Relaxed structures: P63/mmc Ti(10-10) on I41/amd SrCu2O2(100)

4 cells of Ti(10-10) on 1 of SrCu2O2(100), with [1-21-3] along [010]; the film is strained by +2.9% and −4.8% in the plane and +1.6% along its normal. The learned potential PET-MAD placed the film on the substrate, for up to three pairs of terminations. DFT then relaxed up to 6 Å on each side of the interface, with the rest of the substrate held and the rest of the film rigid, and the same atoms of each slab alone.

The interface (28 Cu, 28 O, 14 Sr and 40 Ti atoms), relaxed in r2SCAN+rVV10:
110
Lattice="5.4182 0 0 0 9.8326 0 0 0 43.2" pbc="T T F"
Cu 5.415 0.547 6.654
O 5.417 2.386 7.111
Sr 2.707 2.336 7.237
O 2.704 4.696 7.248
Sr 0.001 4.889 7.213
Cu 1.364 8.477 7.179
Cu 4.051 8.473 7.182
O 0 7.284 7.356
O 2.708 9.695 7.359
Cu 2.71 5.971 8.527
Cu 0 1.541 8.821
O 2.712 7.276 9.848
O 2.71 2.389 9.912
Cu 1.355 3.643 9.905
Cu 4.063 3.644 9.905
O 0 4.889 9.941
Sr 5.417 7.349 9.905
Sr 2.709 9.758 9.929
O 5.416 0.026 9.956
Cu 2.71 6.097 11.248
Cu 0.001 1.19 11.346
O 2.709 0.013 12.644
O 0 2.471 12.644
Sr 2.709 2.458 12.644
Sr 0 4.916 12.644
O 2.709 4.903 12.644
O 0 7.361 12.644
Cu 1.355 8.604 12.644
Cu 4.064 8.604 12.644
Cu 0 1.229 13.998
Cu 2.709 6.145 13.998
Sr 2.709 0 15.353
O 2.709 2.445 15.353
Cu 1.355 3.687 15.353
Cu 4.064 3.687 15.353
O 0 4.929 15.353
Sr 0 7.374 15.353
O 2.709 7.388 15.353
O 0 9.819 15.353
Cu 0 1.229 16.707
Cu 2.709 6.145 16.707
O 2.709 0.013 18.062
O 0 2.471 18.062
Sr 2.709 2.458 18.062
Sr 0 4.916 18.062
O 2.709 4.903 18.062
O 0 7.361 18.062
Cu 1.355 8.604 18.062
Cu 4.064 8.604 18.062
Cu 2.754 6.159 19.438
Cu 0.004 1.263 19.454
O 2.554 2.378 20.629
Cu 1.204 3.649 20.733
Cu 3.785 3.779 20.702
O 5.267 4.881 20.677
Sr 2.725 9.796 20.66
O 2.79 7.405 20.817
O 0.024 9.824 20.789
Sr 0.106 7.368 20.886
Cu 2.401 5.477 21.856
Cu 5.287 1.038 22.278
Cu 3.207 7.608 22.827
O 1.233 6.503 23.218
O 2.773 9.665 23.212
Sr 2.485 2.329 23.264
Sr 4.944 4.765 23.253
O 5.095 2.334 23.574
Cu 0.963 9.534 24.136
Cu 5.103 7.458 24.369
O 2.652 4.483 24.764
Ti 2.17 6.424 24.886
Ti 3.454 9.154 24.935
Ti 5.103 1.643 25.363
Ti 1.167 3.845 25.939
Ti 3.747 3.995 26.4
Ti 0.835 8.784 26.518
Ti 2.34 1.35 26.613
Ti 5.3 6.24 26.678
Ti 3.08 7.604 27.616
Ti 4.401 0.16 28.091
Ti 0.295 2.588 28.111
Ti 1.857 5.193 28.196
Ti 3.033 2.652 29.002
Ti 1.728 0.142 29.061
Ti 4.534 5.104 29.086
Ti 0.378 7.559 29.059
Ti 5.127 1.413 30.652
Ti 1.064 3.871 30.652
Ti 2.418 6.329 30.652
Ti 3.773 8.787 30.652
Ti 2.42 1.417 31.619
Ti 3.774 3.875 31.619
Ti 5.129 6.333 31.619
Ti 1.065 8.791 31.619
Ti 4.447 0.187 33.215
Ti 0.383 2.645 33.215
Ti 1.738 5.103 33.215
Ti 3.093 7.561 33.215
Ti 1.74 0.189 34.192
Ti 3.094 2.647 34.192
Ti 4.449 5.106 34.192
Ti 0.385 7.564 34.192
Ti 5.12 1.405 35.683
Ti 1.057 3.863 35.683
Ti 2.411 6.321 35.683
Ti 3.766 8.779 35.683
Ti 2.409 1.416 36.61
Ti 3.764 3.875 36.61
Ti 5.119 6.333 36.61
Ti 1.055 8.791 36.61

The slab of I41/amd SrCu2O2(100) alone (28 Cu, 28 O and 14 Sr atoms), relaxed in r2SCAN+rVV10:
70
Lattice="5.4182 0 0 0 9.8326 0 0 0 30.72" pbc="T T F"
Cu 5.415 0.547 6.666
O 5.417 2.386 7.123
Sr 2.707 2.336 7.249
Sr 0.001 4.889 7.225
Cu 1.364 8.477 7.191
Cu 4.051 8.473 7.194
O 2.704 4.696 7.261
O 0 7.284 7.368
O 2.708 9.695 7.371
Cu 2.71 5.971 8.539
Cu 0 1.541 8.833
O 2.71 2.389 9.924
Cu 1.355 3.643 9.917
Cu 4.063 3.644 9.917
O 2.712 7.276 9.86
Sr 5.417 7.349 9.917
Sr 2.709 9.758 9.941
O 5.416 0.026 9.968
O 0 4.889 9.953
Cu 2.71 6.097 11.261
Cu 0.001 1.19 11.358
O 2.709 0.013 12.656
O 0 2.471 12.656
Sr 2.709 2.458 12.656
Sr 0 4.916 12.656
O 2.709 4.903 12.656
O 0 7.361 12.656
Cu 1.355 8.604 12.656
Cu 4.064 8.604 12.656
Cu 0 1.229 14.011
Cu 2.709 6.145 14.011
Sr 2.709 0 15.365
O 2.709 2.445 15.365
Cu 1.355 3.687 15.365
Cu 4.064 3.687 15.365
O 0 4.929 15.365
Sr 0 7.374 15.365
O 2.709 7.388 15.365
O 0 9.819 15.365
Cu 0 1.229 16.72
Cu 2.709 6.145 16.72
O 2.709 0.013 18.074
O 0 2.471 18.074
Sr 2.709 2.458 18.074
Sr 0 4.916 18.074
O 2.709 4.903 18.074
O 0 7.361 18.074
Cu 1.355 8.604 18.074
Cu 4.064 8.604 18.074
Cu 0.001 1.18 19.365
Cu 2.71 6.094 19.474
O 0.002 0.025 20.771
O 2.712 2.394 20.827
Cu 1.358 3.646 20.818
Cu 4.066 3.644 20.818
O 0.003 4.89 20.777
Sr 0.001 7.359 20.781
Sr 2.71 9.763 20.774
O 2.711 7.288 20.869
Cu 0.003 1.581 21.865
Cu 2.711 5.983 22.191
O 0.003 7.29 23.371
O 2.712 9.683 23.381
Sr 2.712 2.337 23.474
O 2.711 4.692 23.457
Sr 0.003 4.889 23.461
Cu 1.355 8.482 23.54
Cu 4.069 8.483 23.54
O 0.003 2.399 23.611
Cu 0.004 0.564 23.997

The strained slab of P63/mmc Ti(10-10) alone (40 Ti atoms), relaxed in r2SCAN+rVV10:
40
Lattice="5.4182 0 0 0 9.8326 0 0 0 24" pbc="T T F"
Ti 4.911 1.552 6.46
Ti 1.095 3.757 6.459
Ti 2.199 6.471 6.461
Ti 3.806 8.671 6.46
Ti 2.312 1.402 7.458
Ti 3.703 3.903 7.459
Ti 5.021 6.317 7.46
Ti 0.993 8.821 7.46
Ti 4.361 0.192 8.823
Ti 1.653 5.108 8.822
Ti 0.3 2.65 8.878
Ti 3.008 7.567 8.879
Ti 3.011 2.65 9.927
Ti 0.302 7.566 9.926
Ti 1.654 0.192 9.977
Ti 4.364 5.108 9.977
Ti 5.04 1.419 11.521
Ti 0.976 3.877 11.521
Ti 2.331 6.335 11.521
Ti 3.685 8.793 11.521
Ti 2.332 1.423 12.488
Ti 3.687 3.882 12.488
Ti 5.041 6.34 12.488
Ti 0.978 8.798 12.488
Ti 4.36 0.193 14.084
Ti 0.296 2.651 14.084
Ti 1.65 5.109 14.084
Ti 3.005 7.568 14.084
Ti 1.652 0.196 15.061
Ti 3.007 2.654 15.061
Ti 4.361 5.112 15.061
Ti 0.297 7.57 15.061
Ti 5.033 1.411 16.552
Ti 0.969 3.869 16.552
Ti 2.324 6.327 16.552
Ti 3.678 8.786 16.552
Ti 2.322 1.423 17.479
Ti 3.676 3.881 17.479
Ti 5.031 6.339 17.479
Ti 0.967 8.797 17.479
